Relaxed structures: amorphous Ge2Sc2O7 on GaN

The learned potential PET-MAD made the insulator by melting and quenching. DFT then relaxed each cell, the stacks only partly.

A periodic stack with two interfaces, and hydrogen caps where the channel is cut (Ga120Ge22H18N120O86Sc22), relaxed in r2SCAN:
388
Lattice="9.5674 5.5237 0 -9.5674 5.5237 0 0 0 46.6683" pbc="T T T"
Ga -6.379 5.51 0.03
Ga 4.784 8.267 -0.002
Ga -3.171 5.515 0.069
Ga 1.593 8.286 0.096
Ga -1.61 8.357 0.083
Ga 6.351 5.567 0.158
N 0.01 1.844 0.621
N -3.169 1.907 0.637
N -8.012 4.631 0.63
N -4.784 4.587 0.645
N 1.607 4.588 0.596
N 4.763 4.57 0.612
N -6.354 7.356 0.602
N -0.02 7.384 0.633
N -1.57 4.619 0.663
N 7.959 4.653 0.711
N 3.19 7.341 0.651
N -3.168 7.374 0.656
Ga 0.001 1.844 2.566
Ga 3.191 1.845 2.568
Ga -3.181 1.865 2.593
Ga -7.983 4.614 2.592
Ga -4.784 4.598 2.596
Ga -1.586 4.601 2.59
Ga 1.599 4.599 2.556
Ga 4.769 4.592 2.578
Ga 7.979 4.613 2.633
Ga -3.191 7.369 2.603
Ga -0.004 7.361 2.595
Ga 3.194 7.354 2.593
N 0 0 3.237
N -4.784 2.762 3.237
N -1.595 2.762 3.237
N 1.595 2.762 3.237
N 4.784 2.762 3.237
N -6.378 5.524 3.237
N -3.189 5.524 3.237
N 0 5.524 3.237
N 3.189 5.524 3.237
N 6.378 5.524 3.237
N -1.595 8.286 3.237
N 1.595 8.286 3.237
Ga 0 0 5.194
Ga -4.784 2.762 5.194
Ga -1.595 2.762 5.194
Ga 1.595 2.762 5.194
Ga 4.784 2.762 5.194
Ga -6.378 5.524 5.194
Ga -3.189 5.524 5.194
Ga 0 5.524 5.194
Ga 3.189 5.524 5.194
Ga 6.378 5.524 5.194
Ga -1.595 8.286 5.194
Ga 1.595 8.286 5.194
N -3.189 1.841 5.835
N 0 1.841 5.835
N 3.189 1.841 5.835
N -7.973 4.603 5.835
N -4.784 4.603 5.835
N -1.595 4.603 5.835
N 1.595 4.603 5.835
N 4.784 4.603 5.835
N 7.973 4.603 5.835
N -3.189 7.365 5.835
N 0 7.365 5.835
N 3.189 7.365 5.835
Ga -3.189 1.841 7.792
Ga 0 1.841 7.792
Ga 3.189 1.841 7.792
Ga -7.973 4.603 7.792
Ga -4.784 4.603 7.792
Ga -1.595 4.603 7.792
Ga 1.595 4.603 7.792
Ga 4.784 4.603 7.792
Ga 7.973 4.603 7.792
Ga -3.189 7.365 7.792
Ga 0 7.365 7.792
Ga 3.189 7.365 7.792
N 0 0 8.432
N -4.784 2.762 8.432
N -1.595 2.762 8.432
N 1.595 2.762 8.432
N 4.784 2.762 8.432
N -6.378 5.524 8.432
N -3.189 5.524 8.432
N 0 5.524 8.432
N 3.189 5.524 8.432
N 6.378 5.524 8.432
N -1.595 8.286 8.432
N 1.595 8.286 8.432
Ga 0 0 10.389
Ga -4.784 2.762 10.389
Ga -1.595 2.762 10.389
Ga 1.595 2.762 10.389
Ga 4.784 2.762 10.389
Ga -6.378 5.524 10.389
Ga -3.189 5.524 10.389
Ga 0 5.524 10.389
Ga 3.189 5.524 10.389
Ga 6.378 5.524 10.389
Ga -1.595 8.286 10.389
Ga 1.595 8.286 10.389
N -3.189 1.841 11.029
N 0 1.841 11.029
N 3.189 1.841 11.029
N -7.973 4.603 11.029
N -4.784 4.603 11.029
N -1.595 4.603 11.029
N 1.595 4.603 11.029
N 4.784 4.603 11.029
N 7.973 4.603 11.029
N -3.189 7.365 11.029
N 0 7.365 11.029
N 3.189 7.365 11.029
H -3.189 1.841 12.049
H 0 1.841 12.049
H 3.189 1.841 12.049
H -7.973 4.603 12.049
H -1.595 4.603 12.049
H 4.784 4.603 12.049
H -3.189 7.365 12.049
H 0 7.365 12.049
H 3.189 7.365 12.049
H -3.189 1.841 16.009
H 0 1.841 16.009
H 3.189 1.841 16.009
H -7.973 4.603 16.009
H -1.595 4.603 16.009
H 4.784 4.603 16.009
H -3.189 7.365 16.009
H 0 7.365 16.009
H 3.189 7.365 16.009
N -3.189 1.841 17.029
N 0 1.841 17.029
N 3.189 1.841 17.029
N -7.973 4.603 17.029
N -4.784 4.603 17.029
N -1.595 4.603 17.029
N 1.595 4.603 17.029
N 4.784 4.603 17.029
N 7.973 4.603 17.029
N -3.189 7.365 17.029
N 0 7.365 17.029
N 3.189 7.365 17.029
Ga 0 0 17.669
Ga -4.784 2.762 17.669
Ga -1.595 2.762 17.669
Ga 1.595 2.762 17.669
Ga 4.784 2.762 17.669
Ga -6.378 5.524 17.669
Ga -3.189 5.524 17.669
Ga 0 5.524 17.669
Ga 3.189 5.524 17.669
Ga 6.378 5.524 17.669
Ga -1.595 8.286 17.669
Ga 1.595 8.286 17.669
N 0 0 19.626
N -4.784 2.762 19.626
N -1.595 2.762 19.626
N 1.595 2.762 19.626
N 4.784 2.762 19.626
N -6.378 5.524 19.626
N -3.189 5.524 19.626
N 0 5.524 19.626
N 3.189 5.524 19.626
N 6.378 5.524 19.626
N -1.595 8.286 19.626
N 1.595 8.286 19.626
Ga -3.189 1.841 20.266
Ga 0 1.841 20.266
Ga 3.189 1.841 20.266
Ga -7.973 4.603 20.266
Ga -4.784 4.603 20.266
Ga -1.595 4.603 20.266
Ga 1.595 4.603 20.266
Ga 4.784 4.603 20.266
Ga 7.973 4.603 20.266
Ga -3.189 7.365 20.266
Ga 0 7.365 20.266
Ga 3.189 7.365 20.266
N -3.189 1.841 22.223
N 0 1.841 22.223
N 3.189 1.841 22.223
N -7.973 4.603 22.223
N -4.784 4.603 22.223
N -1.595 4.603 22.223
N 1.595 4.603 22.223
N 4.784 4.603 22.223
N 7.973 4.603 22.223
N -3.189 7.365 22.223
N 0 7.365 22.223
N 3.189 7.365 22.223
Ga 0 0 22.863
Ga -4.784 2.762 22.863
Ga -1.595 2.762 22.863
Ga 1.595 2.762 22.863
Ga 4.784 2.762 22.863
Ga -6.378 5.524 22.863
Ga -3.189 5.524 22.863
Ga 0 5.524 22.863
Ga 3.189 5.524 22.863
Ga 6.378 5.524 22.863
Ga -1.595 8.286 22.863
Ga 1.595 8.286 22.863
N 0 0 24.82
N -4.784 2.762 24.82
N -1.595 2.762 24.82
N 1.595 2.762 24.82
N 4.784 2.762 24.82
N -6.378 5.524 24.82
N -3.189 5.524 24.82
N 0 5.524 24.82
N 3.189 5.524 24.82
N 6.378 5.524 24.82
N -1.595 8.286 24.82
N 1.595 8.286 24.82
Ga 4.774 4.604 25.449
Ga -1.585 10.126 25.447
Ga -3.199 1.847 25.457
Ga -0.003 1.842 25.453
Ga -4.783 4.612 25.476
Ga -1.586 4.602 25.479
Ga 1.591 4.606 25.464
Ga -6.379 7.359 25.47
Ga -3.186 7.354 25.461
Ga 0.005 7.364 25.489
Ga 3.192 7.365 25.5
Ga 1.592 10.126 25.476
N -0.012 1.837 27.387
N -4.781 4.629 27.423
N -1.562 4.579 27.432
N 1.583 4.604 27.391
N 4.764 4.599 27.386
N -6.382 7.349 27.429
N -3.17 7.324 27.4
N 6.331 7.364 27.415
N -1.579 10.127 27.39
N 1.582 10.118 27.422
N 0.008 7.365 27.472
N 3.197 7.365 27.485
Ga 6.356 5.501 27.933
Ga -1.605 2.738 28.043
Ga 1.582 2.757 28.004
Ga -4.778 8.268 28.005
Ga -1.607 8.283 28.019
Ga 0.014 0.011 28.055
Ga -4.794 2.804 28.088
Ga -6.388 5.517 28.095
Ga -3.16 5.495 28.096
Ga 0.012 5.512 28.107
Ga 3.176 5.494 28.104
Ga 1.603 8.293 28.116
O -1.951 2.42 29.844
O 1.496 2.843 29.846
O 6.587 5.261 29.82
O -4.548 8.32 29.796
O -0.088 0.293 29.917
O -4.919 3.26 29.948
O -2.832 5.211 29.889
O 3.054 5.267 29.907
O -6.663 5.407 29.916
O -1.679 8.332 29.905
O 0.275 5.609 29.975
O 1.628 8.391 29.99
Ge 7.909 6.366 30.53
Ge 1.63 4.516 30.58
Ge -3.203 9.071 30.56
Ge -3.622 4.086 30.933
Ge 2.93 9.345 30.903
Sc -0.022 7.547 31.16
Sc 1.662 1.169 31.325
O -4.753 5.069 31.879
O -7.733 4.646 32.043
O 7.605 5.898 32.121
O 3.604 8.153 32.113
O -2.898 3.107 32.186
O 5.893 3.579 32.203
O 1.464 3.993 32.181
O 1.247 6.731 32.465
O -1.115 8.304 32.565
O -6.468 7.004 32.74
O 0.451 1.078 32.905
Ge -4.952 6.294 33.11
Ge 2.551 7.52 33.336
Ge -2.525 8.729 33.544
O -1.136 4.783 33.647
Ge 8.482 5.974 33.703
O -3.464 6.968 33.722
Ge -2.181 3.405 33.757
Sc 0.895 5.008 33.827
Sc -7.781 5.256 33.962
O 3.144 6.056 34.204
O 7.059 4.899 34.282
O -1.671 1.941 34.491
O -5.673 5.346 34.545
O 2.021 8.713 34.481
O -0.024 10.459 34.763
O -3.166 4.227 35.018
O 1.266 3.613 35.123
O 0.161 6.513 35.088
O 4.837 3.82 35.228
Sc -1.82 6.165 35.202
O -1.917 8.218 35.205
Ge 4.027 5.327 35.55
Sc 0.339 8.424 35.737
Ge -4.626 4.738 35.848
O 5.31 6.296 36.341
Sc 7.069 4.452 36.39
O -4.057 6.188 36.585
Sc -5.026 7.958 36.685
O -5.336 3.461 36.82
Ge 1.776 3.658 36.757
O 2.964 4.999 36.884
O 1.561 10.046 36.94
O 2.658 2.242 37.189
O -1.412 6.256 37.208
O -0.886 9.126 37.329
O 8.382 6.098 37.433
O 1.23 7.4 37.523
Ge 5.145 7.59 37.561
O -3.56 8.81 37.659
O -2.812 2.62 37.771
O 0.513 4.325 37.791
Ge 0.191 6.056 37.914
Ge 0.119 10.511 37.867
Sc 2.418 8.92 38.505
Sc -2.529 7.326 38.607
Ge -1.663 1.754 38.864
O 4.028 7.384 38.872
O 0.006 2.118 39.228
O 0.857 10.289 39.438
O -0.342 5.907 39.616
O -3.684 6.203 39.62
O 7.056 6.06 39.789
O 2.052 4.189 40.107
O -1.703 8.398 40.08
O -2.091 3.142 40.196
Sc 0.134 3.846 40.152
O -5.943 4.21 40.186
O 1.714 8.013 40.27
O 4.962 3.884 40.442
Sc 6.818 4.395 40.755
Sc -0.083 7.493 40.89
Sc 3.578 7.669 40.905
Sc -4.29 5.112 40.97
Ge 3.436 4.203 41.097
Sc 1.566 10.111 41.366
Ge -2.61 2.501 41.742
O 3.371 5.796 42.026
O 5.351 7.341 41.958
O 0.034 9.096 42.322
O -2.912 4.14 42.39
O -1.567 1.358 42.53
O 0.087 3.751 42.481
O -7.978 6.271 42.526
O 0.668 6.416 42.453
O 3.01 9.01 42.529
O 3.005 3.362 42.588
O -4.73 6.367 42.598
O 6.547 4.577 42.793
O -1.932 6.845 43.032
Sc 1.718 4.934 43.344
Sc 0.075 1.913 43.505
Sc -6.469 7.12 43.508
Sc -1.394 4.724 43.628
Sc 4.853 6.097 43.552
Ge -3.513 6.809 43.797
Sc -0.059 7.697 43.78
Ge 7.657 4.841 44.117
Ge 3.14 9.106 44.223
O 3.258 5.489 44.72
O 1.696 2.54 44.77
O -1.234 3.068 44.812
O -6.345 5.247 44.839
O 0.135 5.692 44.813
O 9.111 5.675 44.761
O -4.62 7.849 44.762
O 4.505 8.118 44.794
O -3.047 5.49 44.908
O 1.642 8.389 44.899
O -1.588 8.752 44.905
O 6.331 5.686 44.994
Ga 1.602 2.743 46.593
Ga -1.551 2.806 46.586
Ga 0.014 5.522 46.642
Ga 3.183 5.511 46.564
Ga 9.515 5.55 46.634
Ga -4.745 8.247 46.606

A periodic stack with two interfaces, and hydrogen caps where the channel is cut (Ga120Ge22H18N120O86Sc22), relaxed in r2SCAN:
388
Lattice="9.5674 5.5237 0 -9.5674 5.5237 0 0 0 46.8186" pbc="T T T"
Ga -1.571 2.755 0.027
Ga -6.393 5.487 0.017
Ga -3.169 5.533 -0.002
Ga 3.161 5.5 -0.003
Ga 9.555 5.518 0.021
Ga -1.608 8.243 0.025
Ga 1.561 8.278 0.03
Ga 1.552 2.721 0.084
Ga 0.027 5.494 0.068
N -4.759 4.562 0.578
N 4.761 4.561 0.632
N 6.389 7.339 0.635
N -3.247 7.381 0.557
N 3.165 7.368 0.636
N -1.611 10.09 0.602
N -0.036 1.801 0.695
N -1.595 4.603 0.659
N 1.606 4.557 0.68
N -6.407 7.33 0.681
N -0.03 7.344 0.679
N 1.57 10.127 0.672
Ga -0.006 1.835 2.621
Ga -7.976 4.607 2.6
Ga -4.78 4.595 2.567
Ga -1.594 4.602 2.6
Ga 1.603 4.598 2.611
Ga 4.78 4.592 2.568
Ga 7.968 4.602 2.577
Ga -6.376 7.364 2.598
Ga -3.205 7.374 2.561
Ga -0.002 7.365 2.61
Ga 3.187 7.367 2.586
Ga 6.381 7.36 2.58
N 0 0 3.237
N -4.784 2.762 3.237
N -1.595 2.762 3.237
N 1.595 2.762 3.237
N 4.784 2.762 3.237
N -6.378 5.524 3.237
N -3.189 5.524 3.237
N 0 5.524 3.237
N 3.189 5.524 3.237
N 6.378 5.524 3.237
N -1.595 8.286 3.237
N 1.595 8.286 3.237
Ga 0 0 5.194
Ga -4.784 2.762 5.194
Ga -1.595 2.762 5.194
Ga 1.595 2.762 5.194
Ga 4.784 2.762 5.194
Ga -6.378 5.524 5.194
Ga -3.189 5.524 5.194
Ga 0 5.524 5.194
Ga 3.189 5.524 5.194
Ga 6.378 5.524 5.194
Ga -1.595 8.286 5.194
Ga 1.595 8.286 5.194
N -3.189 1.841 5.835
N 0 1.841 5.835
N 3.189 1.841 5.835
N -7.973 4.603 5.835
N -4.784 4.603 5.835
N -1.595 4.603 5.835
N 1.595 4.603 5.835
N 4.784 4.603 5.835
N 7.973 4.603 5.835
N -3.189 7.365 5.835
N 0 7.365 5.835
N 3.189 7.365 5.835
Ga -3.189 1.841 7.792
Ga 0 1.841 7.792
Ga 3.189 1.841 7.792
Ga -7.973 4.603 7.792
Ga -4.784 4.603 7.792
Ga -1.595 4.603 7.792
Ga 1.595 4.603 7.792
Ga 4.784 4.603 7.792
Ga 7.973 4.603 7.792
Ga -3.189 7.365 7.792
Ga 0 7.365 7.792
Ga 3.189 7.365 7.792
N 0 0 8.432
N -4.784 2.762 8.432
N -1.595 2.762 8.432
N 1.595 2.762 8.432
N 4.784 2.762 8.432
N -6.378 5.524 8.432
N -3.189 5.524 8.432
N 0 5.524 8.432
N 3.189 5.524 8.432
N 6.378 5.524 8.432
N -1.595 8.286 8.432
N 1.595 8.286 8.432
Ga 0 0 10.389
Ga -4.784 2.762 10.389
Ga -1.595 2.762 10.389
Ga 1.595 2.762 10.389
Ga 4.784 2.762 10.389
Ga -6.378 5.524 10.389
Ga -3.189 5.524 10.389
Ga 0 5.524 10.389
Ga 3.189 5.524 10.389
Ga 6.378 5.524 10.389
Ga -1.595 8.286 10.389
Ga 1.595 8.286 10.389
N -3.189 1.841 11.029
N 0 1.841 11.029
N 3.189 1.841 11.029
N -7.973 4.603 11.029
N -4.784 4.603 11.029
N -1.595 4.603 11.029
N 1.595 4.603 11.029
N 4.784 4.603 11.029
N 7.973 4.603 11.029
N -3.189 7.365 11.029
N 0 7.365 11.029
N 3.189 7.365 11.029
H -3.189 1.841 12.049
H 0 1.841 12.049
H 3.189 1.841 12.049
H -7.973 4.603 12.049
H -1.595 4.603 12.049
H 4.784 4.603 12.049
H -3.189 7.365 12.049
H 0 7.365 12.049
H 3.189 7.365 12.049
H -3.189 1.841 16.009
H 0 1.841 16.009
H 3.189 1.841 16.009
H -7.973 4.603 16.009
H -1.595 4.603 16.009
H 4.784 4.603 16.009
H -3.189 7.365 16.009
H 0 7.365 16.009
H 3.189 7.365 16.009
N -3.189 1.841 17.029
N 0 1.841 17.029
N 3.189 1.841 17.029
N -7.973 4.603 17.029
N -4.784 4.603 17.029
N -1.595 4.603 17.029
N 1.595 4.603 17.029
N 4.784 4.603 17.029
N 7.973 4.603 17.029
N -3.189 7.365 17.029
N 0 7.365 17.029
N 3.189 7.365 17.029
Ga 0 0 17.669
Ga -4.784 2.762 17.669
Ga -1.595 2.762 17.669
Ga 1.595 2.762 17.669
Ga 4.784 2.762 17.669
Ga -6.378 5.524 17.669
Ga -3.189 5.524 17.669
Ga 0 5.524 17.669
Ga 3.189 5.524 17.669
Ga 6.378 5.524 17.669
Ga -1.595 8.286 17.669
Ga 1.595 8.286 17.669
N 0 0 19.626
N -4.784 2.762 19.626
N -1.595 2.762 19.626
N 1.595 2.762 19.626
N 4.784 2.762 19.626
N -6.378 5.524 19.626
N -3.189 5.524 19.626
N 0 5.524 19.626
N 3.189 5.524 19.626
N 6.378 5.524 19.626
N -1.595 8.286 19.626
N 1.595 8.286 19.626
Ga -3.189 1.841 20.266
Ga 0 1.841 20.266
Ga 3.189 1.841 20.266
Ga -7.973 4.603 20.266
Ga -4.784 4.603 20.266
Ga -1.595 4.603 20.266
Ga 1.595 4.603 20.266
Ga 4.784 4.603 20.266
Ga 7.973 4.603 20.266
Ga -3.189 7.365 20.266
Ga 0 7.365 20.266
Ga 3.189 7.365 20.266
N -3.189 1.841 22.223
N 0 1.841 22.223
N 3.189 1.841 22.223
N -7.973 4.603 22.223
N -4.784 4.603 22.223
N -1.595 4.603 22.223
N 1.595 4.603 22.223
N 4.784 4.603 22.223
N 7.973 4.603 22.223
N -3.189 7.365 22.223
N 0 7.365 22.223
N 3.189 7.365 22.223
Ga 0 0 22.863
Ga -4.784 2.762 22.863
Ga -1.595 2.762 22.863
Ga 1.595 2.762 22.863
Ga 4.784 2.762 22.863
Ga -6.378 5.524 22.863
Ga -3.189 5.524 22.863
Ga 0 5.524 22.863
Ga 3.189 5.524 22.863
Ga 6.378 5.524 22.863
Ga -1.595 8.286 22.863
Ga 1.595 8.286 22.863
N 0 0 24.82
N -4.784 2.762 24.82
N -1.595 2.762 24.82
N 1.595 2.762 24.82
N 4.784 2.762 24.82
N -6.378 5.524 24.82
N -3.189 5.524 24.82
N 0 5.524 24.82
N 3.189 5.524 24.82
N 6.378 5.524 24.82
N -1.595 8.286 24.82
N 1.595 8.286 24.82
Ga -7.969 4.613 25.44
Ga 1.59 4.618 25.438
Ga 4.785 4.614 25.439
Ga -6.37 7.363 25.415
Ga -3.187 1.843 25.475
Ga -0.007 1.844 25.456
Ga -4.776 4.596 25.463
Ga -1.594 4.603 25.486
Ga -3.186 7.366 25.475
Ga -0.005 7.373 25.523
Ga 3.192 7.373 25.469
Ga -1.587 10.124 25.488
N -6.351 7.374 27.336
N -3.168 1.846 27.434
N 0.006 1.881 27.413
N -4.758 4.574 27.411
N -1.587 4.615 27.447
N -7.93 4.673 27.37
N 1.593 4.65 27.366
N 4.787 4.663 27.37
N -3.2 7.382 27.414
N 3.194 7.404 27.434
N -1.545 10.151 27.449
N 0.01 7.412 27.536
Ga 1.635 2.794 27.897
Ga 0.052 0.04 28.042
Ga 4.774 2.81 27.972
Ga 6.401 5.502 28.038
Ga -6.305 5.56 27.978
Ga 3.179 5.561 27.996
Ga 1.626 8.39 28.046
Ga -4.761 2.755 28.092
Ga -1.583 2.779 28.079
Ga -3.182 5.545 28.07
Ga 0.011 5.534 28.12
Ga -1.636 8.312 28.209
O 1.769 2.903 29.724
O 4.457 3.157 29.746
O -9.042 5.762 29.849
O 2.073 8.846 29.821
O -0.164 5.241 29.901
O -3.311 5.402 29.871
O 6.334 5.515 29.916
O 2.901 5.577 29.879
O -6.097 5.652 29.878
O -2.094 8.47 29.929
O -1.624 2.357 29.958
O 4.906 7.896 29.967
Ge 2.995 3.898 30.591
Ge 6.411 7.157 30.562
Ge -7.639 5.031 30.721
Ge -4.514 5.898 30.992
Sc 2.842 7.387 31.043
Sc 0.383 2.056 31.065
Sc 6.081 3.552 31.102
Ge 0.241 5.356 31.566
O -7.541 6.602 31.774
O 1.315 3.941 31.924
O -4.08 7.276 31.931
O 3.983 4.156 32.002
O -5.056 4.567 31.965
O 1.082 6.821 32.025
O 1.538 9.66 32.19
O 6.464 7.004 32.288
O -1.217 5.054 32.509
O -0.423 1.05 32.627
O 3.564 7.668 32.795
O 7.009 4.3 32.94
Ge 7.605 5.935 33.176
Ge -5.304 3.593 33.376
Sc -8.071 5.873 33.592
Sc 0.701 8.402 33.576
Sc 2.986 3.677 33.733
O -1.047 7.517 33.961
Ge -1.498 5.811 34.069
O -3.788 3.465 34.276
O -6.446 4.53 34.384
Sc -3.134 8.245 34.444
O 0.034 10.169 34.39
O -3.169 6.11 34.514
O 2.111 2.015 34.576
O 4.676 3.532 34.802
O 2.552 5.109 34.934
O 7.502 6.493 34.881
O 4.799 6.588 35.249
O -0.531 5.022 35.285
Ge -3.442 2.078 35.421
O 1.601 8.004 35.406
Sc -4.048 4.925 36.028
Sc 1.229 6.005 36.08
Ge 2.587 9.322 36.115
Sc 4.241 5.009 36.248
Sc 9.099 5.407 36.175
O -2.833 8.325 36.438
Sc 2.213 1.872 36.547
O -7.884 5.275 36.474
O -5.319 6.503 36.515
O -2.698 3.169 36.574
O -5.349 3.522 36.579
O 0.121 1.667 36.656
Sc -0.63 3.459 36.762
O 1.281 4.032 37.056
Ge -4.089 7.484 37.371
O -3.04 5.914 37.519
O 2.825 6.112 37.528
O 3.826 3.15 37.639
O 5.832 5.437 37.574
O 0.104 6.552 37.79
O -0.505 9.743 37.779
O 2.203 8.843 38.133
Sc -1.181 7.766 38.557
O -0.756 3.949 38.713
Sc 0.982 4.948 38.816
Ge 2.978 7.353 38.765
Ge 0.884 9.91 38.871
Sc -2.489 4.82 39.132
O -3.804 8.11 39.066
Ge 5.634 5.973 39.179
O 4.677 7.487 39.202
Ge 3.961 3.304 39.441
O -8.108 5.871 39.52
O 2.188 3.68 39.913
O 0.2 8.685 39.949
O -4.361 5.229 39.987
O -1.9 6.501 39.977
O 4.504 4.884 40.075
O 7.103 6.076 40.142
O 2.061 6.57 40.077
O -2.957 3.199 40.506
O -5.686 7.619 40.742
Sc 1.747 1.811 40.93
Sc -3.711 6.948 40.902
Ge -4.631 3.89 41.088
O 3.289 8.901 41.058
Ge -1.993 1.873 41.207
O -0.258 1.929 41.494
Sc 1.441 8.3 41.527
Sc 2.91 5.366 41.656
O 1.466 4.202 42.617
O -4.075 4.464 42.616
O 4.5 6.092 42.583
O 0.13 9.341 42.614
O 1.673 6.742 42.702
O -3.216 7.48 42.719
O 1.998 1.352 42.853
O -2.333 1.931 42.917
O -1.002 5.822 42.902
Ge 0.668 5.503 43.471
Sc -0.189 1.762 43.753
Ge -2.162 6.767 43.845
Sc -3.074 3.515 44.008
Ge 4.768 6.211 44.284
Ge 0.01 9.281 44.299
Ge -6.688 7.135 44.365
O 4.212 2.635 44.882
O 9.336 5.431 44.922
O -2.862 5.542 44.949
O 5.019 7.963 44.922
O -1.433 8.157 44.871
O -1.349 2.868 45.016
O 6.18 5.435 44.962
O -6.418 5.548 45.021
O 3.284 5.67 45.019
O 1.386 2.336 45.093
O 0.394 5.593 45.14
O 1.345 8.527 45.064
Ga 4.666 2.754 46.695
Ga 6.351 5.484 46.78
Ga 4.777 8.22 46.802
